Relaxed structures from a DFT study of SiMeCl3 adsorbed on bare NiAl(110)

They can include metastable forms and reference structures, such as a clean host or a free molecule. Learned potentials proposed many of the starting structures, and made any amorphous part.

A slab (Al32CCl3H3Ni32Si), relaxed in r2SCAN+rVV10 with the first 32 atoms held:
72
Lattice="11.4299 0 0 -5.7149 8.0822 0 0 0 27" pbc="T T F"
Al 1.429 0 5
Al 4.286 0 5
Al 7.144 0 5
Al 10.001 0 5
Ni 0 2.021 5
Ni 2.857 2.021 5
Ni 5.715 2.021 5
Ni 8.572 2.021 5
Al -1.429 4.041 5
Al 1.429 4.041 5
Al 4.286 4.041 5
Al 7.144 4.041 5
Ni -2.857 6.062 5
Ni 0 6.062 5
Ni 2.857 6.062 5
Ni 5.715 6.062 5
Ni 0 0 7.021
Ni 2.857 0 7.021
Ni 5.715 0 7.021
Ni 8.572 0 7.021
Al -1.429 2.021 7.021
Al 1.429 2.021 7.021
Al 4.286 2.021 7.021
Al 7.144 2.021 7.021
Ni -2.857 4.041 7.021
Ni 0 4.041 7.021
Ni 2.857 4.041 7.021
Ni 5.715 4.041 7.021
Al -4.286 6.062 7.021
Al -1.429 6.062 7.021
Al 1.429 6.062 7.021
Al 4.286 6.062 7.021
Al 1.428 -0.001 9.045
Al 4.287 0 9.043
Al 7.143 0 9.043
Al 10.002 0 9.042
Ni -0.001 2.02 9.014
Ni 2.858 2.019 9.011
Ni 5.715 2.02 9.012
Ni 8.572 2.02 9.013
Al -1.429 4.042 9.043
Al 1.428 4.041 9.04
Al 4.286 4.04 9.041
Al 7.145 4.041 9.04
Ni -2.858 6.062 9.014
Ni 0 6.061 9.015
Ni 2.858 6.061 9.013
Ni 5.715 6.06 9.014
Ni 2.858 0.001 10.947
Ni 5.716 0.001 10.949
Ni 8.575 0.002 10.949
Ni -2.859 4.043 10.947
Ni 0.001 4.042 10.947
Ni 2.857 4.042 10.943
Ni 5.716 4.044 10.943
Ni 11.425 0.001 10.952
Al -1.431 2.025 11.138
Al 1.432 2.023 11.136
Al 4.287 2.022 11.143
Al 7.143 2.023 11.137
Al -4.285 6.063 11.143
Al -1.429 6.063 11.143
Al 1.429 6.063 11.139
Al 4.284 6.061 11.144
H 8.385 0.297 13.857
Cl 4.316 5.572 14.575
Cl 0.229 0.364 14.693
C 8.473 0.248 14.947
H 8.48 1.264 15.347
H 1.891 7.798 15.343
Si 4.304 7.452 15.395
Cl 4.491 7.254 17.414

A slab (Al32CCl3H3Ni32Si), relaxed in r2SCAN+rVV10 with the first 32 atoms held:
72
Lattice="11.4299 0 0 -5.7149 8.0822 0 0 0 27" pbc="T T F"
Al 1.429 0 5
Al 4.286 0 5
Al 7.144 0 5
Al 10.001 0 5
Ni 0 2.021 5
Ni 2.857 2.021 5
Ni 5.715 2.021 5
Ni 8.572 2.021 5
Al -1.429 4.041 5
Al 1.429 4.041 5
Al 4.286 4.041 5
Al 7.144 4.041 5
Ni -2.857 6.062 5
Ni 0 6.062 5
Ni 2.857 6.062 5
Ni 5.715 6.062 5
Ni 0 0 7.021
Ni 2.857 0 7.021
Ni 5.715 0 7.021
Ni 8.572 0 7.021
Al -1.429 2.021 7.021
Al 1.429 2.021 7.021
Al 4.286 2.021 7.021
Al 7.144 2.021 7.021
Ni -2.857 4.041 7.021
Ni 0 4.041 7.021
Ni 2.857 4.041 7.021
Ni 5.715 4.041 7.021
Al -4.286 6.062 7.021
Al -1.429 6.062 7.021
Al 1.429 6.062 7.021
Al 4.286 6.062 7.021
Al 1.429 0 9.042
Al 4.286 0 9.042
Al 7.144 0.001 9.042
Al 10 0.001 9.041
Ni -0.001 2.021 9.013
Ni 2.857 2.021 9.012
Ni 5.715 2.021 9.015
Ni 8.573 2.021 9.014
Al -1.429 4.042 9.044
Al 1.427 4.042 9.04
Al 4.286 4.041 9.041
Al 7.145 4.042 9.041
Ni -2.857 6.062 9.015
Ni 0 6.063 9.014
Ni 2.857 6.062 9.012
Ni 5.714 6.063 9.015
Ni 2.858 0 10.947
Ni 5.714 0.003 10.946
Ni 8.574 0 10.946
Ni -2.858 4.041 10.948
Ni 0.002 4.041 10.948
Ni 2.856 4.041 10.945
Ni 5.715 4.041 10.942
Ni 5.714 8.08 10.945
Al -1.428 2.02 11.144
Al 1.428 2.018 11.135
Al 4.283 2.021 11.143
Al 7.146 2.02 11.141
Al -4.285 6.061 11.142
Al -1.427 6.062 11.143
Al 1.429 6.065 11.136
Al 4.283 6.06 11.146
H 2.136 4.013 13.857
Cl 5.072 2.602 14.714
Cl 4.795 5.908 14.652
C 2.225 4.033 14.947
H 1.655 4.881 15.329
H 1.805 3.111 15.351
Si 3.99 4.188 15.42
Cl 4.213 4.248 17.444

A slab (Al32CCl3H3Ni32Si), relaxed in r2SCAN+rVV10 with the first 32 atoms held:
72
Lattice="11.4299 0 0 -5.7149 8.0822 0 0 0 27" pbc="T T F"
Al 1.429 0 5
Al 4.286 0 5
Al 7.144 0 5
Al 10.001 0 5
Ni 0 2.021 5
Ni 2.857 2.021 5
Ni 5.715 2.021 5
Ni 8.572 2.021 5
Al -1.429 4.041 5
Al 1.429 4.041 5
Al 4.286 4.041 5
Al 7.144 4.041 5
Ni -2.857 6.062 5
Ni 0 6.062 5
Ni 2.857 6.062 5
Ni 5.715 6.062 5
Ni 0 0 7.021
Ni 2.857 0 7.021
Ni 5.715 0 7.021
Ni 8.572 0 7.021
Al -1.429 2.021 7.021
Al 1.429 2.021 7.021
Al 4.286 2.021 7.021
Al 7.144 2.021 7.021
Ni -2.857 4.041 7.021
Ni 0 4.041 7.021
Ni 2.857 4.041 7.021
Ni 5.715 4.041 7.021
Al -4.286 6.062 7.021
Al -1.429 6.062 7.021
Al 1.429 6.062 7.021
Al 4.286 6.062 7.021
Al 1.427 0.001 9.041
Al 4.286 0.001 9.041
Al 7.145 0.001 9.04
Al 10.001 0.001 9.043
Ni -0.001 2.021 9.015
Ni 2.858 2.022 9.015
Ni 5.715 2.021 9.011
Ni 8.573 2.022 9.013
Al -1.428 4.042 9.042
Al 1.428 4.041 9.042
Al 4.286 4.042 9.042
Al 7.143 4.042 9.042
Ni -2.857 6.062 9.015
Ni 0 6.062 9.012
Ni 2.858 6.062 9.014
Ni 5.714 6.062 9.014
Ni 0.001 0.001 10.948
Ni 2.857 0.001 10.942
Ni 5.717 0.001 10.944
Ni 8.57 0.001 10.948
Ni -2.856 4.045 10.946
Ni -0.001 4.042 10.947
Ni 2.859 4.039 10.946
Ni 5.714 4.042 10.947
Al -1.43 2.022 11.144
Al 1.427 2.022 11.142
Al 4.289 2.02 11.144
Al 7.144 2.025 11.134
Al -4.288 6.063 11.141
Al -1.426 6.064 11.145
Al 1.428 6.059 11.136
Al 4.285 6.062 11.143
H 6.529 0.017 13.853
Cl 3.701 1.641 14.685
Cl -1.978 6.404 14.675
C 6.437 0.012 14.943
H 6.923 0.904 15.341
H 1.228 7.209 15.333
Si -1.05 8.072 15.416
Cl -1.277 8.062 17.441

A slab (Al32CCl3H3Ni32Si), relaxed in r2SCAN+rVV10 with the first 32 atoms held:
72
Lattice="11.4299 0 0 -5.7149 8.0822 0 0 0 27" pbc="T T F"
Al 1.429 0 5
Al 4.286 0 5
Al 7.144 0 5
Al 10.001 0 5
Ni 0 2.021 5
Ni 2.857 2.021 5
Ni 5.715 2.021 5
Ni 8.572 2.021 5
Al -1.429 4.041 5
Al 1.429 4.041 5
Al 4.286 4.041 5
Al 7.144 4.041 5
Ni -2.857 6.062 5
Ni 0 6.062 5
Ni 2.857 6.062 5
Ni 5.715 6.062 5
Ni 0 0 7.021
Ni 2.857 0 7.021
Ni 5.715 0 7.021
Ni 8.572 0 7.021
Al -1.429 2.021 7.021
Al 1.429 2.021 7.021
Al 4.286 2.021 7.021
Al 7.144 2.021 7.021
Ni -2.857 4.041 7.021
Ni 0 4.041 7.021
Ni 2.857 4.041 7.021
Ni 5.715 4.041 7.021
Al -4.286 6.062 7.021
Al -1.429 6.062 7.021
Al 1.429 6.062 7.021
Al 4.286 6.062 7.021
Al 1.428 0.03 9.021
Al 4.296 0.01 9.018
Al 7.147 0.001 9.013
Al 9.991 0.001 9.013
Ni -0.015 2.025 9.019
Ni 8.579 2.032 9.021
Al 1.426 4.039 9.046
Al -1.436 4.053 9.047
Al 7.158 4.051 9.028
Ni 2.844 6.039 9.034
Ni -0.001 6.066 8.997
Ni 2.881 2.047 9.067
Ni 5.702 2.052 9.069
Al 4.286 4.054 9.063
Ni -2.865 6.073 9.05
Ni 5.739 6.065 9.053
Ni 2.88 0.037 10.913
Ni 5.719 0.01 10.921
Ni 8.577 0 10.931
Ni 11.403 0.022 10.925
Ni -0.021 4.055 10.94
Ni -2.83 4.036 10.976
Ni 5.747 4.029 10.951
Al -1.429 2.021 11.149
Al 1.404 2.012 11.11
Al 7.169 1.95 11.065
Ni 2.836 4.057 11.072
Al -1.396 6.1 11.119
Al 1.411 6.092 11.113
Al 4.261 6.098 11.073
Al -4.273 6.202 11.14
Al 4.294 2.016 11.271
Cl 7.07 4.654 12.866
Si 2.939 3.903 13.264
Cl 4.291 2.225 13.772
H 4.597 5.531 14.131
Cl 1.204 3.238 14.247
C 3.586 5.225 14.408
H 2.934 6.101 14.355
H 3.598 4.857 15.436

A slab (Al32CCl3H3Ni32Si), relaxed in r2SCAN+rVV10 with the first 32 atoms held:
72
Lattice="11.4299 0 0 -5.7149 8.0822 0 0 0 27" pbc="T T F"
Al 1.429 0 5
Al 4.286 0 5
Al 7.144 0 5
Al 10.001 0 5
Ni 0 2.021 5
Ni 2.857 2.021 5
Ni 5.715 2.021 5
Ni 8.572 2.021 5
Al -1.429 4.041 5
Al 1.429 4.041 5
Al 4.286 4.041 5
Al 7.144 4.041 5
Ni -2.857 6.062 5
Ni 0 6.062 5
Ni 2.857 6.062 5
Ni 5.715 6.062 5
Ni 0 0 7.021
Ni 2.857 0 7.021
Ni 5.715 0 7.021
Ni 8.572 0 7.021
Al -1.429 2.021 7.021
Al 1.429 2.021 7.021
Al 4.286 2.021 7.021
Al 7.144 2.021 7.021
Ni -2.857 4.041 7.021
Ni 0 4.041 7.021
Ni 2.857 4.041 7.021
Ni 5.715 4.041 7.021
Al -4.286 6.062 7.021
Al -1.429 6.062 7.021
Al 1.429 6.062 7.021
Al 4.286 6.062 7.021
Al 1.446 0.007 9.012
Al 4.273 0.008 9.008
Al 7.142 0.011 9.029
Al 10.001 0.022 9.035
Ni 0.017 2.023 9.005
Ni 2.853 2.049 9.017
Al -1.426 4.037 9.02
Al 1.432 4.056 9.05
Al 4.282 4.065 9.03
Ni -2.844 6.061 8.995
Ni -0.005 6.073 9.018
Ni 5.72 2.042 9.055
Ni 8.557 2.004 9.066
Al 7.142 4.05 9.054
Ni 2.851 6.091 9.109
Ni 5.713 6.068 9.055
Ni 0.067 0.025 10.916
Ni 2.852 0.008 10.94
Ni 5.673 0.004 10.893
Ni -2.822 4.049 10.934
Ni -0.022 4.056 10.942
Ni 8.547 0.028 11.043
Ni 2.837 4.045 10.966
Ni 5.714 4.026 10.973
Al -1.402 2.036 11.102
Al 1.426 2.043 11.147
Al 4.259 1.965 11.057
Al -4.236 6.076 11.095
Al -1.443 6.074 11.139
Al 4.309 6.184 11.103
Al 7.145 2.055 11.214
Al 1.374 6.071 11.166
Cl 4.367 4.692 12.872
Si 8.283 0.059 13.209
Cl 7.043 1.744 13.827
Cl 1.407 6.489 13.938
H 10.215 1.091 14.323
H 4.623 7.409 14.338
C 9.652 0.166 14.466
H 9.246 0.147 15.479

A slab (Al32CCl3H3Ni32Si), relaxed in r2SCAN+rVV10 with the first 32 atoms held:
72
Lattice="11.4299 0 0 -5.7149 8.0822 0 0 0 27" pbc="T T F"
Al 1.429 0 5
Al 4.286 0 5
Al 7.144 0 5
Al 10.001 0 5
Ni 0 2.021 5
Ni 2.857 2.021 5
Ni 5.715 2.021 5
Ni 8.572 2.021 5
Al -1.429 4.041 5
Al 1.429 4.041 5
Al 4.286 4.041 5
Al 7.144 4.041 5
Ni -2.857 6.062 5
Ni 0 6.062 5
Ni 2.857 6.062 5
Ni 5.715 6.062 5
Ni 0 0 7.021
Ni 2.857 0 7.021
Ni 5.715 0 7.021
Ni 8.572 0 7.021
Al -1.429 2.021 7.021
Al 1.429 2.021 7.021
Al 4.286 2.021 7.021
Al 7.144 2.021 7.021
Ni -2.857 4.041 7.021
Ni 0 4.041 7.021
Ni 2.857 4.041 7.021
Ni 5.715 4.041 7.021
Al -4.286 6.062 7.021
Al -1.429 6.062 7.021
Al 1.429 6.062 7.021
Al 4.286 6.062 7.021
Al 1.433 0.007 9.02
Ni 2.876 2.022 9.02
Ni 5.709 1.992 9.023
Al -1.433 4.033 9.031
Al 1.423 4.012 9.045
Al 4.307 4.035 9.011
Al 7.132 4.033 9.015
Ni -2.877 6.053 9
Ni 5.73 6.059 9.002
Al 1.419 8.06 9.027
Ni -0.025 2.032 9.075
Ni 8.579 1.998 9.057
Ni 0.011 6.029 9.089
Ni 2.852 6.05 9.051
Al -1.425 8.068 9.05
Al 4.285 8.07 9.054
Ni 2.931 4.024 10.912
Ni 5.71 4.036 10.941
Ni 8.539 4.039 10.912
Ni -5.676 8.077 10.928
Ni -2.883 8.071 10.947
Ni 5.703 0 10.978
Ni 8.561 0.007 10.954
Al 1.458 2.01 11.11
Al 7.12 2.083 11.065
Ni -0.045 4.019 11.065
Al 1.44 5.93 11.12
Al -1.486 6.061 11.067
Al 4.339 6.05 11.104
Al 4.285 2 11.154
Al 9.992 1.981 11.245
Al 7.138 6.052 11.154
Cl 1.494 7.426 12.88
Si -0.245 3.887 13.259
Cl -1.389 2.049 13.743
H -2.212 5.136 14.064
Cl 1.521 3.497 14.317
H -0.731 6.093 14.268
C -1.159 5.091 14.351
H -1.088 4.769 15.392

A slab (Al32CCl3H3Ni32Si), relaxed in rev-vdW-DF2 with the first 32 atoms held:
72
Lattice="11.5225 0 0 -5.7612 8.1476 0 0 0 27.2187" pbc="T T F"
Al 1.441 0 5.04
Al 4.321 0 5.04
Al 7.202 0 5.04
Al 10.082 0 5.04
Ni 0 2.037 5.04
Ni 2.88 2.037 5.04
Ni 5.761 2.037 5.04
Ni 8.641 2.037 5.04
Al -1.441 4.074 5.04
Al 1.441 4.074 5.04
Al 4.321 4.074 5.04
Al 7.202 4.074 5.04
Ni -2.88 6.111 5.04
Ni 0 6.111 5.04
Ni 2.88 6.111 5.04
Ni 5.761 6.111 5.04
Ni 0 0 7.078
Ni 2.88 0 7.078
Ni 5.761 0 7.078
Ni 8.641 0 7.078
Al -1.441 2.037 7.078
Al 1.441 2.037 7.078
Al 4.321 2.037 7.078
Al 7.202 2.037 7.078
Ni -2.88 4.074 7.078
Ni 0 4.074 7.078
Ni 2.88 4.074 7.078
Ni 5.761 4.074 7.078
Al -4.321 6.111 7.078
Al -1.441 6.111 7.078
Al 1.441 6.111 7.078
Al 4.321 6.111 7.078
Al 1.44 0 9.119
Al 4.32 0.001 9.116
Al 7.202 0.001 9.116
Al 10.082 0 9.118
Ni 0 2.037 9.084
Ni 2.881 2.037 9.085
Ni 5.761 2.037 9.082
Ni 8.641 2.037 9.085
Al -1.439 4.074 9.117
Al 1.439 4.074 9.117
Al 4.32 4.075 9.116
Al 7.202 4.075 9.116
Ni -2.881 6.111 9.081
Ni 0 6.112 9.082
Ni 2.881 6.111 9.082
Ni 5.761 6.112 9.082
Ni 2.882 0 11.039
Ni 5.761 -0.001 11.038
Ni 8.64 0 11.039
Ni -2.88 4.073 11.036
Ni 0 4.073 11.041
Ni 2.88 4.073 11.036
Ni 5.761 4.074 11.033
Ni 5.761 8.147 11.042
Al -1.44 2.036 11.243
Al 1.44 2.036 11.243
Al 4.321 2.037 11.248
Al 7.201 2.037 11.248
Al -4.321 6.11 11.244
Al -1.442 6.109 11.237
Al 1.442 6.109 11.237
Al 4.32 6.11 11.245
H 0 7.678 13.958
Cl 4.094 2.357 14.722
Cl 7.419 2.359 14.722
C -0.003 7.776 15.056
Si 5.757 1.418 15.498
H -0.901 7.284 15.457
H 0.892 7.283 15.462
Cl 5.758 1.705 17.528

A slab (Al32CCl3H3Ni32Si), relaxed in vdW-DF2 with the first 32 atoms held:
72
Lattice="11.7522 0 0 -5.8761 8.3101 0 0 0 27.7614" pbc="T T F"
Al 1.469 0 5.141
Al 4.407 0 5.141
Al 7.346 0 5.141
Al 10.283 0 5.141
Ni 0 2.078 5.141
Ni 2.938 2.078 5.141
Ni 5.876 2.078 5.141
Ni 8.814 2.078 5.141
Al -1.469 4.155 5.141
Al 1.469 4.155 5.141
Al 4.407 4.155 5.141
Al 7.346 4.155 5.141
Ni -2.938 6.233 5.141
Ni 0 6.233 5.141
Ni 2.938 6.233 5.141
Ni 5.876 6.233 5.141
Ni 0 0 7.219
Ni 2.938 0 7.219
Ni 5.876 0 7.219
Ni 8.814 0 7.219
Al -1.469 2.078 7.219
Al 1.469 2.078 7.219
Al 4.407 2.078 7.219
Al 7.346 2.078 7.219
Ni -2.938 4.155 7.219
Ni 0 4.155 7.219
Ni 2.938 4.155 7.219
Ni 5.876 4.155 7.219
Al -4.407 6.233 7.219
Al -1.469 6.233 7.219
Al 1.469 6.233 7.219
Al 4.407 6.233 7.219
Ni 5.876 2.079 9.249
Al 1.468 0.001 9.313
Al 4.407 0.001 9.311
Al 7.345 0.001 9.312
Al 10.283 0.001 9.313
Ni 0 2.078 9.254
Ni 2.937 2.078 9.253
Ni 8.815 2.078 9.253
Al -1.468 4.156 9.312
Al 1.468 4.156 9.311
Al 4.406 4.157 9.31
Al 7.346 4.157 9.31
Ni -2.938 6.234 9.252
Ni 0 6.234 9.253
Ni 2.937 6.234 9.252
Ni 5.876 6.235 9.252
Ni 0 0 11.282
Ni 2.939 0.001 11.281
Ni 5.875 0.002 11.283
Ni 8.813 0.001 11.281
Ni -2.937 4.156 11.277
Ni 0 4.155 11.282
Ni 2.936 4.156 11.276
Ni 5.876 4.156 11.273
Al -1.469 2.078 11.479
Al 1.469 2.078 11.478
Al 4.407 2.08 11.469
Al 7.345 2.079 11.472
Al -4.407 6.233 11.479
Al -1.47 6.233 11.472
Al 1.47 6.233 11.473
Al 4.406 6.233 11.479
H -0.082 8.024 14.391
Cl 4.15 2.578 15.227
Cl 7.515 2.523 15.253
C -0.091 8.098 15.482
H -0.993 7.613 15.862
H 0.785 7.582 15.879
Si 5.81 1.579 15.989
Cl 5.797 1.778 18.052

A slab (Al32CCl3H3Ni32Si), relaxed in rev-vdW-DF2 with the first 32 atoms held:
72
Lattice="11.5225 0 0 -5.7612 8.1476 0 0 0 27.2187" pbc="T T F"
Al 1.441 0 5.04
Al 4.321 0 5.04
Al 7.202 0 5.04
Al 10.082 0 5.04
Ni 0 2.037 5.04
Ni 2.88 2.037 5.04
Ni 5.761 2.037 5.04
Ni 8.641 2.037 5.04
Al -1.441 4.074 5.04
Al 1.441 4.074 5.04
Al 4.321 4.074 5.04
Al 7.202 4.074 5.04
Ni -2.88 6.111 5.04
Ni 0 6.111 5.04
Ni 2.88 6.111 5.04
Ni 5.761 6.111 5.04
Ni 0 0 7.078
Ni 2.88 0 7.078
Ni 5.761 0 7.078
Ni 8.641 0 7.078
Al -1.441 2.037 7.078
Al 1.441 2.037 7.078
Al 4.321 2.037 7.078
Al 7.202 2.037 7.078
Ni -2.88 4.074 7.078
Ni 0 4.074 7.078
Ni 2.88 4.074 7.078
Ni 5.761 4.074 7.078
Al -4.321 6.111 7.078
Al -1.441 6.111 7.078
Al 1.441 6.111 7.078
Al 4.321 6.111 7.078
Al 1.462 0.001 9.086
Al 4.311 0.015 9.085
Al 7.201 0.012 9.118
Al 10.078 0.009 9.11
Ni 0.014 2.034 9.073
Ni 8.633 2.018 9.138
Ni 2.871 2.054 9.065
Ni 5.767 2.057 9.141
Al -1.433 4.067 9.091
Al 1.418 4.084 9.079
Al 4.322 4.093 9.121
Al 7.201 4.081 9.126
Ni -2.85 6.106 9.057
Ni -0.002 6.125 9.088
Ni 2.862 6.135 9.17
Ni 5.755 6.117 9.156
Ni 0.063 0.013 10.988
Ni 2.887 0.01 11.033
Ni 5.709 0.009 10.992
Ni -2.83 4.08 11.015
Ni -0.003 4.083 11.029
Ni 2.784 4.076 10.975
Ni 8.637 0.021 11.144
Ni 5.775 4.063 11.076
Al -1.406 2.048 11.196
Al 4.276 2.03 11.186
Al -4.25 6.131 11.176
Al -1.442 6.118 11.25
Al 4.311 6.171 11.242
Al 1.439 2.041 11.258
Al 7.202 2.066 11.316
Al 1.401 6.118 11.296
Cl 5.035 5.068 13.151
Si 8.417 0.094 13.333
Cl 7.112 1.79 13.892
Cl 1.511 6.579 14.099
H 10.29 1.254 14.446
H 4.741 7.629 14.512
C 9.771 0.297 14.61
H 9.348 0.286 15.625

A slab (Al32CCl3H3Ni32Si), relaxed in vdW-DF2 with the first 32 atoms held:
72
Lattice="11.7522 0 0 -5.8761 8.3101 0 0 0 27.7614" pbc="T T F"
Al 1.469 0 5.141
Al 4.407 0 5.141
Al 7.346 0 5.141
Al 10.283 0 5.141
Ni 0 2.078 5.141
Ni 2.938 2.078 5.141
Ni 5.876 2.078 5.141
Ni 8.814 2.078 5.141
Al -1.469 4.155 5.141
Al 1.469 4.155 5.141
Al 4.407 4.155 5.141
Al 7.346 4.155 5.141
Ni -2.938 6.233 5.141
Ni 0 6.233 5.141
Ni 2.938 6.233 5.141
Ni 5.876 6.233 5.141
Ni 0 0 7.219
Ni 2.938 0 7.219
Ni 5.876 0 7.219
Ni 8.814 0 7.219
Al -1.469 2.078 7.219
Al 1.469 2.078 7.219
Al 4.407 2.078 7.219
Al 7.346 2.078 7.219
Ni -2.938 4.155 7.219
Ni 0 4.155 7.219
Ni 2.938 4.155 7.219
Ni 5.876 4.155 7.219
Al -4.407 6.233 7.219
Al -1.469 6.233 7.219
Al 1.469 6.233 7.219
Al 4.407 6.233 7.219
Ni 0.01 2.073 9.237
Ni 2.929 2.093 9.232
Ni -2.909 6.234 9.219
Ni -0.005 6.25 9.241
Al 1.491 0 9.274
Al 4.395 0.016 9.272
Al 7.359 0.008 9.33
Al 10.265 0.011 9.327
Ni 5.883 2.082 9.278
Ni 8.801 2.055 9.315
Al -1.461 4.152 9.28
Al 1.443 4.166 9.264
Al 4.407 4.17 9.321
Al 7.353 4.165 9.294
Ni 5.855 6.241 9.349
Ni 2.939 6.262 9.355
Ni 0.075 0.019 11.221
Ni 5.81 0.014 11.221
Ni 2.824 4.149 11.206
Ni -2.893 4.164 11.243
Ni 2.952 0.02 11.266
Ni -0.013 4.165 11.265
Ni 5.944 4.151 11.258
Al -1.43 2.091 11.408
Al 4.373 2.09 11.411
Al -4.318 6.258 11.405
Ni 8.796 0.029 11.483
Al 1.469 2.083 11.498
Al -1.469 6.242 11.491
Al 1.414 6.239 11.452
Al 4.397 6.293 11.537
Al 7.33 2.118 11.558
Cl 4.965 5.355 13.55
Si 8.615 0.174 13.757
Cl 7.324 1.967 14.214
H 10.552 1.419 14.702
Cl 1.593 6.925 14.696
H 4.887 7.975 14.897
C 10.045 0.485 14.956
H 9.666 0.554 15.978
